Relaxed surfaces of VCr2C (Cmcm)

Miller indices refer to the conventional cell with roughly a = 2.9 Å, b = 8.4 Å, c = 6.6 Å. A slab's termination, or an adsorbate's site, needn't be the most stable one. Unless it was free, the lattice is the bulk crystal's, which may come from another functional.

A (041) slab with H added as an adsorbate (C30Cr60HV30), relaxed in RPBE with the first 66 atoms held:
121
Lattice="8.7198 0 0 1.4533 13.9372 0 0 0 24.0098" pbc="T T F"
Cr 1.453 11.818 6.014
Cr 4.36 11.818 6.014
Cr 7.266 11.818 6.014
Cr 1.453 1.868 6.645
Cr 4.36 1.868 6.645
Cr 7.266 1.868 6.645
C 2.907 0.583 6.663
C 5.813 0.583 6.663
C 8.72 0.583 6.663
V 2.907 7.522 6.847
V 5.813 7.522 6.847
V 8.72 7.522 6.847
Cr 1.453 9.724 6.783
Cr 4.36 9.724 6.783
Cr 7.266 9.724 6.783
V 2.907 4.07 6.915
V 5.813 4.07 6.915
V 8.72 4.07 6.915
C 2.907 11.157 7.282
C 5.813 11.157 7.282
C 8.72 11.157 7.282
Cr 2.907 13.305 7.282
Cr 5.813 13.305 7.282
Cr 8.72 13.305 7.282
Cr 1.453 5.764 8.006
Cr 4.36 5.764 8.006
Cr 7.266 5.764 8.006
C 1.453 8.008 8.36
C 4.36 8.008 8.36
C 7.266 8.008 8.36
Cr 2.907 9.488 8.643
Cr 5.813 9.488 8.643
Cr 8.72 9.488 8.643
V 2.907 1.137 8.751
V 5.813 1.137 8.751
V 8.72 1.137 8.751
Cr 1.453 3.305 8.797
Cr 4.36 3.305 8.797
Cr 7.266 3.305 8.797
V 1.453 11.692 8.806
V 4.36 11.692 8.806
V 7.266 11.692 8.806
C 2.907 4.779 9.161
C 5.813 4.779 9.161
C 8.72 4.779 9.161
Cr 2.907 6.999 9.464
Cr 5.813 6.999 9.464
Cr 8.72 6.999 9.464
Cr 2.907 13.382 10.032
Cr 5.813 13.382 10.032
Cr 8.72 13.382 10.032
C 1.453 1.661 10.358
C 4.36 1.661 10.358
C 7.266 1.661 10.358
Cr 2.907 3.106 10.678
Cr 5.813 3.106 10.678
Cr 8.72 3.106 10.678
V 1.453 8.767 10.718
V 4.36 8.767 10.718
V 7.266 8.767 10.718
V 1.453 5.272 10.792
V 4.36 5.272 10.792
V 7.266 5.272 10.792
Cr 2.907 10.933 10.832
Cr 5.813 10.933 10.832
Cr 8.72 10.933 10.832
C 1.452 12.378 11.15
C 4.36 12.376 11.148
C 7.267 12.378 11.15
Cr 2.907 0.658 11.474
Cr 5.816 0.658 11.478
Cr 8.717 0.658 11.478
Cr 2.906 7.039 12.041
Cr 5.814 7.039 12.042
Cr 8.718 7.039 12.041
C 2.906 9.259 12.346
C 5.814 9.261 12.346
C 8.72 9.26 12.346
V 1.445 2.338 12.708
V 4.369 2.338 12.707
V 7.267 2.347 12.708
Cr 1.453 10.734 12.713
Cr 4.359 10.734 12.714
Cr 7.267 10.735 12.712
V 2.904 12.897 12.751
V 5.815 12.897 12.752
V 8.719 12.912 12.76
Cr 5.819 4.545 12.869
Cr 8.713 4.545 12.869
Cr 2.906 4.552 12.863
C 1.449 6.026 13.14
C 4.364 6.026 13.14
C 7.266 6.031 13.145
Cr 1.451 8.275 13.503
Cr 4.362 8.274 13.503
Cr 7.267 8.275 13.501
Cr 2.906 0.724 14.185
Cr 5.801 0.745 14.239
Cr 8.732 0.745 14.239
C 2.907 2.892 14.184
C 5.805 2.878 14.251
C 8.728 2.878 14.251
V 2.905 9.954 14.598
V 5.816 9.962 14.597
V 8.718 9.967 14.597
Cr 1.45 4.319 14.717
Cr 4.363 4.319 14.718
Cr 7.266 4.307 14.726
V 2.906 6.519 14.65
V 5.814 6.518 14.659
V 8.718 6.518 14.659
C 2.908 13.456 14.835
C 5.811 13.456 14.835
Cr 1.451 12.173 14.858
Cr 4.36 12.171 14.855
Cr 7.269 12.173 14.858
C 8.72 13.462 14.854
Cr 1.565 2.235 15.525
Cr 4.248 2.235 15.525
Cr 7.266 2.198 15.502
H 2.906 2.123 16.741

A (041) slab with OH added as an adsorbate (C30Cr60HOV30), relaxed in RPBE with the first 66 atoms held:
122
Lattice="8.7198 0 0 1.4533 13.9372 0 0 0 24.0098" pbc="T T F"
Cr 1.453 11.818 6.014
Cr 4.36 11.818 6.014
Cr 7.266 11.818 6.014
Cr 1.453 1.868 6.645
Cr 4.36 1.868 6.645
Cr 7.266 1.868 6.645
C 2.907 0.583 6.663
C 5.813 0.583 6.663
C 8.72 0.583 6.663
V 2.907 7.522 6.847
V 5.813 7.522 6.847
V 8.72 7.522 6.847
Cr 1.453 9.724 6.783
Cr 4.36 9.724 6.783
Cr 7.266 9.724 6.783
V 2.907 4.07 6.915
V 5.813 4.07 6.915
V 8.72 4.07 6.915
C 2.907 11.157 7.282
C 5.813 11.157 7.282
C 8.72 11.157 7.282
Cr 2.907 13.305 7.282
Cr 5.813 13.305 7.282
Cr 8.72 13.305 7.282
Cr 1.453 5.764 8.006
Cr 4.36 5.764 8.006
Cr 7.266 5.764 8.006
C 1.453 8.008 8.36
C 4.36 8.008 8.36
C 7.266 8.008 8.36
Cr 2.907 9.488 8.643
Cr 5.813 9.488 8.643
Cr 8.72 9.488 8.643
V 2.907 1.137 8.751
V 5.813 1.137 8.751
V 8.72 1.137 8.751
Cr 1.453 3.305 8.797
Cr 4.36 3.305 8.797
Cr 7.266 3.305 8.797
V 1.453 11.692 8.806
V 4.36 11.692 8.806
V 7.266 11.692 8.806
C 2.907 4.779 9.161
C 5.813 4.779 9.161
C 8.72 4.779 9.161
Cr 2.907 6.999 9.464
Cr 5.813 6.999 9.464
Cr 8.72 6.999 9.464
Cr 2.907 13.382 10.032
Cr 5.813 13.382 10.032
Cr 8.72 13.382 10.032
C 1.453 1.661 10.358
C 4.36 1.661 10.358
C 7.266 1.661 10.358
Cr 2.907 3.106 10.678
Cr 5.813 3.106 10.678
Cr 8.72 3.106 10.678
V 1.453 8.767 10.718
V 4.36 8.767 10.718
V 7.266 8.767 10.718
V 1.453 5.272 10.792
V 4.36 5.272 10.792
V 7.266 5.272 10.792
Cr 2.907 10.933 10.832
Cr 5.813 10.933 10.832
Cr 8.72 10.933 10.832
C 4.36 12.375 11.146
C 7.268 12.378 11.15
C 1.452 12.378 11.15
Cr 2.907 0.658 11.475
Cr 5.816 0.658 11.481
Cr 8.716 0.658 11.481
Cr 2.906 7.039 12.041
Cr 5.815 7.039 12.041
Cr 8.718 7.038 12.041
C 2.906 9.26 12.346
C 5.814 9.261 12.346
C 8.72 9.26 12.346
V 1.443 2.334 12.71
V 4.37 2.334 12.71
V 7.266 2.339 12.716
Cr 1.452 10.735 12.713
Cr 4.359 10.735 12.714
Cr 7.268 10.735 12.711
V 2.903 12.897 12.747
V 5.816 12.897 12.748
V 8.72 12.916 12.766
Cr 5.824 4.541 12.868
Cr 8.709 4.541 12.868
Cr 2.906 4.552 12.858
C 1.448 6.025 13.135
C 4.365 6.025 13.135
C 7.266 6.028 13.144
Cr 1.451 8.274 13.503
Cr 4.362 8.274 13.503
Cr 7.267 8.276 13.501
Cr 2.906 0.724 14.18
C 2.907 2.897 14.176
Cr 5.788 0.752 14.253
Cr 8.744 0.752 14.253
C 5.795 2.875 14.264
C 8.738 2.875 14.264
V 2.906 6.52 14.649
V 2.904 9.952 14.597
V 5.817 9.956 14.599
V 8.718 9.972 14.595
Cr 1.447 4.335 14.707
Cr 4.366 4.336 14.707
Cr 7.266 4.299 14.73
V 5.815 6.514 14.659
V 8.718 6.514 14.658
Cr 4.36 12.161 14.849
C 2.916 13.446 14.823
C 5.804 13.447 14.824
Cr 1.45 12.173 14.856
Cr 7.27 12.173 14.855
C 8.72 13.469 14.866
Cr 7.266 2.181 15.508
Cr 1.585 2.273 15.556
Cr 4.228 2.274 15.556
O 2.906 2.144 17.057
H 2.906 2.906 17.663

A (041) slab with OH added as an adsorbate (C30Cr60HOV30), relaxed in RPBE with the first 66 atoms held:
122
Lattice="8.7198 0 0 1.4533 13.9372 0 0 0 24.0098" pbc="T T F"
Cr 1.453 11.818 6.014
Cr 4.36 11.818 6.014
Cr 7.266 11.818 6.014
Cr 1.453 1.868 6.645
Cr 4.36 1.868 6.645
Cr 7.266 1.868 6.645
C 2.907 0.583 6.663
C 5.813 0.583 6.663
C 8.72 0.583 6.663
V 2.907 7.522 6.847
V 5.813 7.522 6.847
V 8.72 7.522 6.847
Cr 1.453 9.724 6.783
Cr 4.36 9.724 6.783
Cr 7.266 9.724 6.783
V 2.907 4.07 6.915
V 5.813 4.07 6.915
V 8.72 4.07 6.915
C 2.907 11.157 7.282
C 5.813 11.157 7.282
C 8.72 11.157 7.282
Cr 2.907 13.305 7.282
Cr 5.813 13.305 7.282
Cr 8.72 13.305 7.282
Cr 1.453 5.764 8.006
Cr 4.36 5.764 8.006
Cr 7.266 5.764 8.006
C 1.453 8.008 8.36
C 4.36 8.008 8.36
C 7.266 8.008 8.36
Cr 2.907 9.488 8.643
Cr 5.813 9.488 8.643
Cr 8.72 9.488 8.643
V 2.907 1.137 8.751
V 5.813 1.137 8.751
V 8.72 1.137 8.751
Cr 1.453 3.305 8.797
Cr 4.36 3.305 8.797
Cr 7.266 3.305 8.797
V 1.453 11.692 8.806
V 4.36 11.692 8.806
V 7.266 11.692 8.806
C 2.907 4.779 9.161
C 5.813 4.779 9.161
C 8.72 4.779 9.161
Cr 2.907 6.999 9.464
Cr 5.813 6.999 9.464
Cr 8.72 6.999 9.464
Cr 2.907 13.382 10.032
Cr 5.813 13.382 10.032
Cr 8.72 13.382 10.032
C 1.453 1.661 10.358
C 4.36 1.661 10.358
C 7.266 1.661 10.358
Cr 2.907 3.106 10.678
Cr 5.813 3.106 10.678
Cr 8.72 3.106 10.678
V 1.453 8.767 10.718
V 4.36 8.767 10.718
V 7.266 8.767 10.718
V 1.453 5.272 10.792
V 4.36 5.272 10.792
V 7.266 5.272 10.792
Cr 2.907 10.933 10.832
Cr 5.813 10.933 10.832
Cr 8.72 10.933 10.832
C 1.453 12.377 11.15
C 4.36 12.38 11.148
C 7.267 12.378 11.151
Cr 2.908 0.658 11.477
Cr 5.811 0.658 11.476
Cr 8.72 0.657 11.479
Cr 8.719 7.043 12.042
Cr 2.904 7.037 12.051
Cr 5.815 7.038 12.051
C 2.903 9.259 12.339
C 5.818 9.259 12.34
C 8.72 9.256 12.348
V 1.453 2.352 12.695
V 4.36 2.371 12.694
V 7.267 2.352 12.695
Cr 1.448 10.729 12.713
Cr 4.361 10.737 12.702
Cr 7.271 10.731 12.714
V 2.905 12.893 12.759
V 5.813 12.897 12.761
V 8.721 12.897 12.756
Cr 2.932 4.55 12.894
Cr 5.786 4.55 12.894
Cr 8.719 4.554 12.86
C 1.461 6.027 13.142
C 4.359 6.038 13.117
C 7.258 6.027 13.142
Cr 1.457 8.272 13.515
Cr 4.36 8.29 13.478
Cr 7.263 8.273 13.516
Cr 2.894 0.73 14.207
Cr 5.825 0.73 14.206
Cr 8.72 0.735 14.223
C 2.906 2.884 14.227
C 5.814 2.884 14.227
C 8.72 2.869 14.216
V 8.719 6.519 14.645
V 2.911 10 14.575
V 5.809 9.999 14.577
V 8.719 9.96 14.603
Cr 1.427 4.314 14.716
Cr 7.292 4.313 14.716
V 2.917 6.493 14.684
V 5.801 6.494 14.684
C 2.901 13.457 14.843
C 5.815 13.475 14.845
C 8.723 13.459 14.841
Cr 4.359 4.218 14.898
Cr 1.45 12.17 14.868
Cr 4.363 12.181 14.872
Cr 7.267 12.178 14.869
Cr 4.359 2.122 15.476
Cr 1.455 2.232 15.49
Cr 7.265 2.231 15.489
O 4.36 5.91 16.055
H 4.36 5.877 17.024

A (041) slab with OH added as an adsorbate (C30Cr60HOV30), relaxed in RPBE with the first 66 atoms held:
122
Lattice="8.7198 0 0 1.4533 13.9372 0 0 0 24.0098" pbc="T T F"
Cr 1.453 11.818 6.014
Cr 4.36 11.818 6.014
Cr 7.266 11.818 6.014
Cr 1.453 1.868 6.645
Cr 4.36 1.868 6.645
Cr 7.266 1.868 6.645
C 2.907 0.583 6.663
C 5.813 0.583 6.663
C 8.72 0.583 6.663
V 2.907 7.522 6.847
V 5.813 7.522 6.847
V 8.72 7.522 6.847
Cr 1.453 9.724 6.783
Cr 4.36 9.724 6.783
Cr 7.266 9.724 6.783
V 2.907 4.07 6.915
V 5.813 4.07 6.915
V 8.72 4.07 6.915
C 2.907 11.157 7.282
C 5.813 11.157 7.282
C 8.72 11.157 7.282
Cr 2.907 13.305 7.282
Cr 5.813 13.305 7.282
Cr 8.72 13.305 7.282
Cr 1.453 5.764 8.006
Cr 4.36 5.764 8.006
Cr 7.266 5.764 8.006
C 1.453 8.008 8.36
C 4.36 8.008 8.36
C 7.266 8.008 8.36
Cr 2.907 9.488 8.643
Cr 5.813 9.488 8.643
Cr 8.72 9.488 8.643
V 2.907 1.137 8.751
V 5.813 1.137 8.751
V 8.72 1.137 8.751
Cr 1.453 3.305 8.797
Cr 4.36 3.305 8.797
Cr 7.266 3.305 8.797
V 1.453 11.692 8.806
V 4.36 11.692 8.806
V 7.266 11.692 8.806
C 2.907 4.779 9.161
C 5.813 4.779 9.161
C 8.72 4.779 9.161
Cr 2.907 6.999 9.464
Cr 5.813 6.999 9.464
Cr 8.72 6.999 9.464
Cr 2.907 13.382 10.032
Cr 5.813 13.382 10.032
Cr 8.72 13.382 10.032
C 1.453 1.661 10.358
C 4.36 1.661 10.358
C 7.266 1.661 10.358
Cr 2.907 3.106 10.678
Cr 5.813 3.106 10.678
Cr 8.72 3.106 10.678
V 1.453 8.767 10.718
V 4.36 8.767 10.718
V 7.266 8.767 10.718
V 1.453 5.272 10.792
V 4.36 5.272 10.792
V 7.266 5.272 10.792
Cr 2.907 10.933 10.832
Cr 5.813 10.933 10.832
Cr 8.72 10.933 10.832
C 1.451 12.378 11.15
C 4.359 12.376 11.147
C 7.268 12.378 11.149
Cr 2.906 0.658 11.474
Cr 5.817 0.659 11.481
Cr 8.717 0.659 11.481
Cr 2.906 7.038 12.041
Cr 5.814 7.038 12.041
Cr 8.718 7.038 12.041
C 2.906 9.259 12.346
C 5.813 9.261 12.346
C 8.72 9.26 12.346
V 1.444 2.335 12.709
V 4.371 2.334 12.709
V 7.268 2.344 12.72
Cr 1.453 10.734 12.712
Cr 4.359 10.735 12.715
Cr 7.267 10.736 12.711
V 2.901 12.895 12.746
V 5.817 12.896 12.746
V 8.719 12.917 12.765
Cr 2.907 4.549 12.865
Cr 5.822 4.544 12.865
Cr 8.709 4.544 12.864
C 1.449 6.025 13.138
C 4.363 6.024 13.139
C 7.266 6.031 13.145
Cr 1.452 8.273 13.502
Cr 4.362 8.273 13.503
Cr 7.267 8.277 13.5
Cr 2.904 0.717 14.164
C 2.908 2.891 14.179
Cr 5.786 0.755 14.26
Cr 8.743 0.755 14.259
C 5.796 2.881 14.261
C 8.736 2.88 14.263
V 2.903 9.948 14.598
V 5.817 9.953 14.599
V 8.718 9.973 14.594
Cr 1.439 4.331 14.709
Cr 4.371 4.328 14.715
Cr 7.264 4.31 14.722
V 2.906 6.517 14.652
V 5.813 6.515 14.659
V 8.719 6.517 14.658
Cr 4.359 12.158 14.846
C 2.914 13.443 14.827
C 5.802 13.444 14.825
Cr 1.448 12.171 14.856
Cr 7.269 12.173 14.856
C 8.719 13.469 14.862
Cr 7.261 2.196 15.513
Cr 1.589 2.257 15.552
Cr 4.222 2.255 15.553
O 2.908 2.085 17.053
H 2.896 1.237 17.529

A (021) slab with H added as an adsorbate (C18Cr36HV18), relaxed in RPBE with the first 36 atoms held:
73
Lattice="-8.7198 0 0 -4.3599 -7.874 0 0 0 24.31" pbc="T T F"
V -10.173 -7.73 6.232
V -7.266 -7.73 6.232
V -4.36 -7.73 6.232
Cr -7.266 -2.017 6.464
Cr -4.36 -2.017 6.464
Cr -1.453 -2.017 6.464
Cr -11.626 -5.818 6.783
Cr -8.72 -5.818 6.783
Cr -5.813 -5.818 6.783
C -8.72 -3.269 6.838
C -5.813 -3.269 6.838
C -2.907 -3.269 6.838
Cr -10.173 -4.2 7.801
Cr -7.266 -4.2 7.801
Cr -4.36 -4.2 7.801
C -10.173 -6.393 8.141
C -7.266 -6.393 8.141
C -4.36 -6.393 8.141
Cr -7.266 -0.044 8.217
Cr -4.36 -0.044 8.217
Cr -1.453 -0.044 8.217
V -8.72 -2.131 8.685
V -5.813 -2.131 8.685
V -2.907 -2.131 8.685
V -11.626 -5.485 9.555
V -8.72 -5.485 9.555
V -5.813 -5.485 9.555
Cr -10.173 -7.624 10.071
Cr -7.266 -7.624 10.071
Cr -4.36 -7.624 10.071
C -7.266 -1.246 10.12
C -4.36 -1.246 10.12
C -1.453 -1.246 10.12
Cr -10.173 -3.488 10.371
Cr -7.266 -3.488 10.371
Cr -4.36 -3.488 10.371
Cr -8.721 -1.929 11.438
Cr -5.812 -1.929 11.438
Cr -2.907 -1.928 11.438
Cr -10.171 -5.663 11.737
Cr -7.266 -5.662 11.742
Cr -4.362 -5.663 11.737
C -8.719 -4.166 11.694
C -5.813 -4.166 11.694
C -2.907 -4.166 11.69
V -11.626 -7.793 12.245
V -8.718 -7.79 12.252
V -5.815 -7.79 12.252
V -10.176 -3.29 13.133
V -7.266 -3.284 13.126
V -4.357 -3.29 13.133
Cr -11.626 -5.368 13.582
Cr -8.719 -5.37 13.602
Cr -5.814 -5.37 13.602
C -10.173 -6.892 13.667
C -7.266 -6.899 13.675
C -4.36 -6.892 13.667
Cr -8.724 -1.218 13.995
Cr -5.809 -1.218 13.995
Cr -2.907 -1.218 13.998
Cr -11.626 -7.488 15.01
Cr -8.729 -7.484 15.025
Cr -5.804 -7.484 15.025
C -7.266 -2.135 14.962
C -4.352 -2.142 14.966
C -1.461 -2.142 14.966
Cr -8.723 -3.381 15.341
Cr -5.81 -3.381 15.341
Cr -2.907 -3.393 15.392
V -7.266 -5.567 15.57
V -10.186 -5.549 15.574
V -4.347 -5.549 15.574
H -2.907 -4.683 16.602

A (021) slab with H added as an adsorbate (C18Cr36HV18), relaxed in RPBE with the first 36 atoms held:
73
Lattice="-8.7198 0 0 -4.3599 -7.874 0 0 0 24.31" pbc="T T F"
V -10.173 -7.73 6.232
V -7.266 -7.73 6.232
V -4.36 -7.73 6.232
Cr -7.266 -2.017 6.464
Cr -4.36 -2.017 6.464
Cr -1.453 -2.017 6.464
Cr -11.626 -5.818 6.783
Cr -8.72 -5.818 6.783
Cr -5.813 -5.818 6.783
C -8.72 -3.269 6.838
C -5.813 -3.269 6.838
C -2.907 -3.269 6.838
Cr -10.173 -4.2 7.801
Cr -7.266 -4.2 7.801
Cr -4.36 -4.2 7.801
C -10.173 -6.393 8.141
C -7.266 -6.393 8.141
C -4.36 -6.393 8.141
Cr -7.266 -0.044 8.217
Cr -4.36 -0.044 8.217
Cr -1.453 -0.044 8.217
V -8.72 -2.131 8.685
V -5.813 -2.131 8.685
V -2.907 -2.131 8.685
V -11.626 -5.485 9.555
V -8.72 -5.485 9.555
V -5.813 -5.485 9.555
Cr -10.173 -7.624 10.071
Cr -7.266 -7.624 10.071
Cr -4.36 -7.624 10.071
C -7.266 -1.246 10.12
C -4.36 -1.246 10.12
C -1.453 -1.246 10.12
Cr -10.173 -3.488 10.371
Cr -7.266 -3.488 10.371
Cr -4.36 -3.488 10.371
Cr -8.719 -1.929 11.437
Cr -5.813 -1.931 11.441
Cr -2.908 -1.929 11.437
Cr -10.173 -5.659 11.737
Cr -7.268 -5.663 11.738
Cr -4.358 -5.663 11.738
C -8.72 -4.163 11.693
C -5.813 -4.17 11.691
C -2.906 -4.163 11.693
V -11.624 -7.792 12.249
V -8.722 -7.792 12.249
V -5.813 -7.789 12.242
V -10.173 -3.284 13.137
V -7.268 -3.293 13.135
V -4.358 -3.293 13.135
Cr -11.625 -5.364 13.595
Cr -8.721 -5.364 13.595
Cr -5.813 -5.375 13.599
C -10.173 -6.899 13.667
C -7.27 -6.897 13.664
C -4.357 -6.897 13.664
Cr -8.704 -1.219 13.982
Cr -5.813 -1.219 14.007
Cr -2.923 -1.219 13.982
C -1.453 -2.072 14.943
Cr -11.627 -7.478 15.023
Cr -8.719 -7.478 15.023
Cr -5.813 -7.491 15.013
C -7.27 -2.153 14.969
C -4.357 -2.153 14.969
Cr -5.813 -3.404 15.342
Cr -8.757 -3.35 15.394
Cr -2.869 -3.35 15.394
V -10.173 -5.581 15.543
V -7.267 -5.555 15.56
V -4.359 -5.555 15.56
H -10.173 -3.992 16.505

A (021) slab with OH added as an adsorbate (C18Cr36HOV18), relaxed in RPBE with the first 36 atoms held:
74
Lattice="-8.7198 0 0 -4.3599 -7.874 0 0 0 24.31" pbc="T T F"
V -10.173 -7.73 6.232
V -7.266 -7.73 6.232
V -4.36 -7.73 6.232
Cr -7.266 -2.017 6.464
Cr -4.36 -2.017 6.464
Cr -1.453 -2.017 6.464
Cr -11.626 -5.818 6.783
Cr -8.72 -5.818 6.783
Cr -5.813 -5.818 6.783
C -8.72 -3.269 6.838
C -5.813 -3.269 6.838
C -2.907 -3.269 6.838
Cr -10.173 -4.2 7.801
Cr -7.266 -4.2 7.801
Cr -4.36 -4.2 7.801
C -10.173 -6.393 8.141
C -7.266 -6.393 8.141
C -4.36 -6.393 8.141
Cr -7.266 -0.044 8.217
Cr -4.36 -0.044 8.217
Cr -1.453 -0.044 8.217
V -8.72 -2.131 8.685
V -5.813 -2.131 8.685
V -2.907 -2.131 8.685
V -11.626 -5.485 9.555
V -8.72 -5.485 9.555
V -5.813 -5.485 9.555
Cr -10.173 -7.624 10.071
Cr -7.266 -7.624 10.071
Cr -4.36 -7.624 10.071
C -7.266 -1.246 10.12
C -4.36 -1.246 10.12
C -1.453 -1.246 10.12
Cr -10.173 -3.488 10.371
Cr -7.266 -3.488 10.371
Cr -4.36 -3.488 10.371
Cr -8.721 -1.928 11.437
Cr -5.812 -1.927 11.437
Cr -2.907 -1.927 11.435
Cr -10.181 -5.661 11.749
Cr -7.266 -5.659 11.749
Cr -4.352 -5.661 11.749
C -8.721 -4.171 11.688
C -5.811 -4.171 11.688
C -2.907 -4.166 11.698
V -11.626 -7.775 12.24
V -8.718 -7.787 12.249
V -5.815 -7.787 12.249
V -10.178 -3.288 13.124
V -7.266 -3.281 13.115
V -4.355 -3.288 13.124
Cr -11.626 -5.353 13.633
Cr -8.728 -5.37 13.605
Cr -5.805 -5.37 13.605
C -10.171 -6.881 13.668
C -7.266 -6.899 13.669
C -4.362 -6.881 13.668
Cr -8.731 -1.22 13.982
Cr -5.802 -1.22 13.982
Cr -2.907 -1.216 13.985
Cr -11.626 -7.524 14.989
Cr -8.73 -7.478 15.026
Cr -5.803 -7.478 15.026
C -4.359 -2.155 14.952
C -1.454 -2.155 14.952
C -7.267 -2.127 14.951
Cr -8.697 -3.406 15.306
Cr -5.836 -3.406 15.306
Cr -2.907 -3.348 15.386
V -7.266 -5.557 15.572
V -10.197 -5.62 15.673
V -4.336 -5.62 15.673
O -2.906 -4.756 16.911
H -2.907 -4.566 17.863

A (021) slab with OH added as an adsorbate (C18Cr36HOV18), relaxed in RPBE with the first 36 atoms held:
74
Lattice="-8.7198 0 0 -4.3599 -7.874 0 0 0 24.31" pbc="T T F"
V -10.173 -7.73 6.232
V -7.266 -7.73 6.232
V -4.36 -7.73 6.232
Cr -7.266 -2.017 6.464
Cr -4.36 -2.017 6.464
Cr -1.453 -2.017 6.464
Cr -11.626 -5.818 6.783
Cr -8.72 -5.818 6.783
Cr -5.813 -5.818 6.783
C -8.72 -3.269 6.838
C -5.813 -3.269 6.838
C -2.907 -3.269 6.838
Cr -10.173 -4.2 7.801
Cr -7.266 -4.2 7.801
Cr -4.36 -4.2 7.801
C -10.173 -6.393 8.141
C -7.266 -6.393 8.141
C -4.36 -6.393 8.141
Cr -7.266 -0.044 8.217
Cr -4.36 -0.044 8.217
Cr -1.453 -0.044 8.217
V -8.72 -2.131 8.685
V -5.813 -2.131 8.685
V -2.907 -2.131 8.685
V -11.626 -5.485 9.555
V -8.72 -5.485 9.555
V -5.813 -5.485 9.555
Cr -10.173 -7.624 10.071
Cr -7.266 -7.624 10.071
Cr -4.36 -7.624 10.071
C -7.266 -1.246 10.12
C -4.36 -1.246 10.12
C -1.453 -1.246 10.12
Cr -10.173 -3.488 10.371
Cr -7.266 -3.488 10.371
Cr -4.36 -3.488 10.371
Cr -8.715 -1.926 11.439
Cr -5.818 -1.926 11.439
Cr -2.907 -1.926 11.432
Cr -7.266 -5.666 11.748
C -8.722 -4.174 11.689
C -5.811 -4.174 11.689
C -2.907 -4.173 11.701
Cr -10.184 -5.668 11.759
Cr -4.349 -5.668 11.759
V -11.626 -7.784 12.237
V -8.725 -7.798 12.245
V -5.808 -7.798 12.245
V -10.17 -3.273 13.099
V -7.266 -3.292 13.128
V -4.363 -3.273 13.099
C -7.266 -6.884 13.64
Cr -8.733 -5.354 13.596
Cr -5.799 -5.354 13.596
C -10.182 -6.894 13.691
C -4.351 -6.894 13.691
Cr -11.626 -5.363 13.667
Cr -8.715 -1.222 14.014
Cr -5.818 -1.222 14.014
Cr -2.907 -1.233 13.998
Cr -11.626 -7.54 15.02
Cr -8.701 -7.472 15
Cr -5.832 -7.472 15
C -7.266 -2.183 14.985
C -4.356 -2.158 14.959
C -1.457 -2.158 14.959
Cr -8.748 -3.419 15.344
Cr -5.785 -3.419 15.344
Cr -2.907 -3.427 15.293
V -7.266 -5.538 15.54
V -10.144 -5.649 15.729
V -4.389 -5.649 15.729
O -11.626 -6.551 16.857
H -11.627 -7.003 17.715

A (021) slab with OH added as an adsorbate (C18Cr36HOV18), relaxed in RPBE with the first 36 atoms held:
74
Lattice="-8.7198 0 0 -4.3599 -7.874 0 0 0 24.31" pbc="T T F"
V -10.173 -7.73 6.232
V -7.266 -7.73 6.232
V -4.36 -7.73 6.232
Cr -7.266 -2.017 6.464
Cr -4.36 -2.017 6.464
Cr -1.453 -2.017 6.464
Cr -11.626 -5.818 6.783
Cr -8.72 -5.818 6.783
Cr -5.813 -5.818 6.783
C -8.72 -3.269 6.838
C -5.813 -3.269 6.838
C -2.907 -3.269 6.838
Cr -10.173 -4.2 7.801
Cr -7.266 -4.2 7.801
Cr -4.36 -4.2 7.801
C -10.173 -6.393 8.141
C -7.266 -6.393 8.141
C -4.36 -6.393 8.141
Cr -7.266 -0.044 8.217
Cr -4.36 -0.044 8.217
Cr -1.453 -0.044 8.217
V -8.72 -2.131 8.685
V -5.813 -2.131 8.685
V -2.907 -2.131 8.685
V -11.626 -5.485 9.555
V -8.72 -5.485 9.555
V -5.813 -5.485 9.555
Cr -10.173 -7.624 10.071
Cr -7.266 -7.624 10.071
Cr -4.36 -7.624 10.071
C -7.266 -1.246 10.12
C -4.36 -1.246 10.12
C -1.453 -1.246 10.12
Cr -10.173 -3.488 10.371
Cr -7.266 -3.488 10.371
Cr -4.36 -3.488 10.371
Cr -8.72 -1.929 11.444
Cr -5.815 -1.929 11.434
Cr -2.905 -1.929 11.434
Cr -10.183 -5.657 11.735
Cr -7.256 -5.657 11.735
Cr -4.36 -5.649 11.737
C -8.72 -4.164 11.699
C -5.811 -4.151 11.702
C -2.909 -4.151 11.702
V -11.631 -7.778 12.242
V -8.72 -7.779 12.231
V -5.808 -7.778 12.242
V -10.177 -3.303 13.147
V -7.263 -3.303 13.147
V -4.36 -3.271 13.147
Cr -11.639 -5.355 13.598
Cr -8.72 -5.379 13.585
Cr -5.801 -5.355 13.598
C -10.18 -6.898 13.662
C -7.26 -6.898 13.662
C -4.36 -6.899 13.66
Cr -8.72 -1.217 13.999
Cr -5.848 -1.212 13.959
Cr -2.872 -1.212 13.959
C -4.36 -2.002 14.918
Cr -11.634 -7.471 15.026
Cr -8.72 -7.498 15.003
Cr -5.805 -7.471 15.026
C -7.264 -2.141 14.97
C -1.455 -2.141 14.97
Cr -8.72 -3.397 15.351
Cr -5.784 -3.299 15.422
Cr -2.936 -3.299 15.422
V -10.145 -5.542 15.527
V -7.294 -5.542 15.527
V -4.36 -5.608 15.559
O -4.36 -4.057 16.814
H -4.359 -4.056 17.783
